Relaxed structures: MnAs2F12

Sheets with different numbers of (001) layers were taken from layered MnAs2F12, stacked as in the bulk. Indices refer to the conventional cell of the ordered crystal (P-1). Each sheet stands free in vacuum, and its atoms and in-plane lattice relaxed.

MnAs2F12 (P-1), spin-polarized, relaxed in rVV10 (our DFT code):
{"group": "P-1", "cell": {"a": 4.97, "b": 5.374, "c": 8.566, "alpha": 74.4, "beta": 89.88, "gamma": 62.51}, "sites": [["As", "2i", 0.2567, 0.5105, 0.7346], ["F", "2i", 0.0044, 0.7225, 0.8636], ["F", "2i", 0.0213, 0.2701, 0.434], ["F", "2i", 0.0745, 0.2741, 0.7953], ["F", "2i", 0.4327, 0.7302, 0.7098], ["F", "2i", 0.4798, 0.7298, 0.0682], ["F", "2i", 0.4898, 0.7311, 0.3613], ["Mn", "1a", 0, 0, 0]]}

MnAs2F12 (P-1), spin-polarized, relaxed in LDA+U (SIESTA):
{"group": "P-1", "cell": {"a": 4.728, "b": 5.189, "c": 8.188, "alpha": 74.48, "beta": 89.8, "gamma": 63.43}, "sites": [["As", "2i", 0.239, 0.5172, 0.731], ["F", "2i", 0.1679, 0.2586, 0.2834], ["F", "2i", 0.2091, 0.2697, 0.6356], ["F", "2i", 0.2268, 0.2728, 0.9394], ["F", "2i", 0.2923, 0.7443, 0.5518], ["F", "2i", 0.3025, 0.7287, 0.8614], ["F", "2i", 0.3304, 0.7218, 0.2187], ["Mn", "1a", 0, 0, 0]]}

A sheet of MnAs2F12 (P-1), 1 layer, spin-polarized, relaxed in r2SCAN+rVV10 (our DFT code):
15
Lattice="4.8658 0.0036 0 -2.4259 4.7099 0 0 0 20.0885" pbc="T T F"
F -0.752 2.373 6.569
F 0.727 4.314 7.146
F 1.433 1.989 7.745
As 0.052 2.967 7.923
F -1.389 3.929 8.378
F -0.672 1.673 8.945
F 0.74 3.59 9.487
Mn 0 0 10.044
F 1.7 1.123 10.602
F 3.112 3.04 11.143
F 3.829 0.784 11.71
As 2.388 1.746 12.165
F 1.007 2.724 12.343
F 1.713 0.4 12.943
F 3.192 2.34 13.519

A sheet of MnAs2F12 (P-1), 1 layer, spin-polarized, relaxed in rVV10 (our DFT code):
15
Lattice="4.97 0.0152 0 -2.4666 4.7541 0 0 0 20.0885" pbc="T T F"
F -0.789 2.402 6.494
F 0.723 4.399 7.052
F 1.478 2.023 7.65
As 0.065 3.015 7.859
F -1.418 3.993 8.366
F -0.656 1.679 8.93
F 0.798 3.659 9.46
Mn 0 0 10.044
F 1.706 1.111 10.629
F 3.159 3.09 11.158
F 3.922 0.776 11.722
As 2.438 1.755 12.229
F 1.025 2.746 12.439
F 1.78 0.37 13.037
F 3.293 2.367 13.594

A sheet of MnAs2F12 (P-1), 1 layer, spin-polarized, relaxed in LDA+U (SIESTA):
15
Lattice="4.6922 0.0035 0 -2.3394 4.6186 0 0 0 20.0885" pbc="T T F"
F -0.737 2.261 6.53
F 0.768 4.236 7.165
F 1.427 1.859 7.835
As 0.032 2.879 7.929
F -1.442 3.882 8.308
F -0.78 1.597 8.957
F 0.648 3.513 9.556
Mn 0 0 10.044
F 1.705 1.109 10.533
F 3.133 3.026 11.132
F 3.795 0.74 11.781
As 2.321 1.744 12.16
F 0.926 2.763 12.254
F 1.585 0.386 12.924
F 3.09 2.361 13.558

A sheet of MnAs2F12 (P-1), 2 layers, spin-polarized, relaxed in r2SCAN+rVV10 (our DFT code):
30
Lattice="4.8725 -0.005 0 -2.4371 4.7165 0 0 0 28.2539" pbc="T T F"
F -0.756 2.357 6.667
F 0.723 4.296 7.247
F 1.429 1.971 7.842
As 0.048 2.949 8.022
F -1.393 3.911 8.478
F -0.676 1.653 9.042
F 0.737 3.569 9.587
Mn 2.439 4.692 10.138
F 1.711 1.1 10.679
F 3.112 3.021 11.241
F 3.838 0.765 11.797
As 2.39 1.717 12.249
F 1.003 2.684 12.428
F 1.722 0.354 13.007
F 3.187 2.31 13.611
F 1.704 4.555 14.643
F 0.733 1.799 15.246
F -0.984 4.186 15.826
As 0.066 0.437 16.005
F 3.49 1.383 16.457
F 1.779 3.844 17.013
F 0.744 1.053 17.575
Mn 2.452 2.173 18.116
F -0.718 3.301 18.667
F 3.131 0.5 19.212
F 1.412 2.959 19.776
As -0.03 3.921 20.232
F 1.027 0.183 20.412
F -0.705 2.574 21.007
F 0.775 4.513 21.587

A sheet of MnAs2F12 (P-1), 2 layers, spin-polarized, relaxed in rVV10 (our DFT code):
30
Lattice="4.9726 0.0042 0 -2.4782 4.7612 0 0 0 28.2539" pbc="T T F"
F -0.816 2.411 6.489
F 0.699 4.406 7.048
F 1.452 2.028 7.642
As 0.04 3.021 7.854
F -1.441 4.001 8.361
F -0.68 1.686 8.924
F 0.775 3.662 9.455
Mn 4.961 0.011 10.035
F 1.704 1.117 10.598
F 3.145 3.097 11.155
F 3.914 0.783 11.708
As 2.423 1.751 12.207
F 1.004 2.732 12.414
F 1.768 0.349 12.991
F 3.267 2.359 13.583
F 1.737 4.587 14.671
F 0.742 1.831 15.263
F -0.972 4.21 15.84
As 0.087 0.429 16.047
F 3.569 1.402 16.546
F 1.859 3.849 17.099
F 0.806 1.064 17.656
Mn 2.522 2.173 18.218
F -0.743 3.28 18.799
F 3.19 0.495 19.33
F 1.473 2.941 19.893
As -0.009 3.921 20.4
F 1.058 0.152 20.612
F -0.667 2.536 21.206
F 0.848 4.531 21.765

A sheet of MnAs2F12 (P-1), 2 layers, spin-polarized, relaxed in LDA+U (SIESTA):
30
Lattice="4.7102 -0.011 0 -2.3618 4.6339 0 0 0 28.2539" pbc="T T F"
F -0.723 2.241 6.696
F 0.78 4.216 7.337
F 1.439 1.838 8.004
As 0.043 2.857 8.097
F -1.433 3.86 8.472
F -0.769 1.573 9.122
F 0.656 3.492 9.725
Mn -2.337 4.604 10.199
F 1.722 1.088 10.689
F 3.149 3 11.298
F 3.825 0.71 11.918
As 2.35 1.704 12.319
F 0.952 2.716 12.44
F 1.627 0.324 13.063
F 3.135 2.311 13.718
F 1.585 4.423 14.536
F 0.744 1.787 15.191
F -0.943 4.029 15.814
As 0.021 0.407 15.935
F 3.256 1.39 16.336
F 1.57 3.734 16.956
F 0.649 1.023 17.565
Mn 2.347 2.141 18.055
F -0.647 3.253 18.529
F 3.14 0.538 19.132
F 1.442 2.885 19.782
As -0.033 3.888 20.157
F 0.932 0.273 20.25
F -0.771 2.529 20.917
F 0.733 4.504 21.558
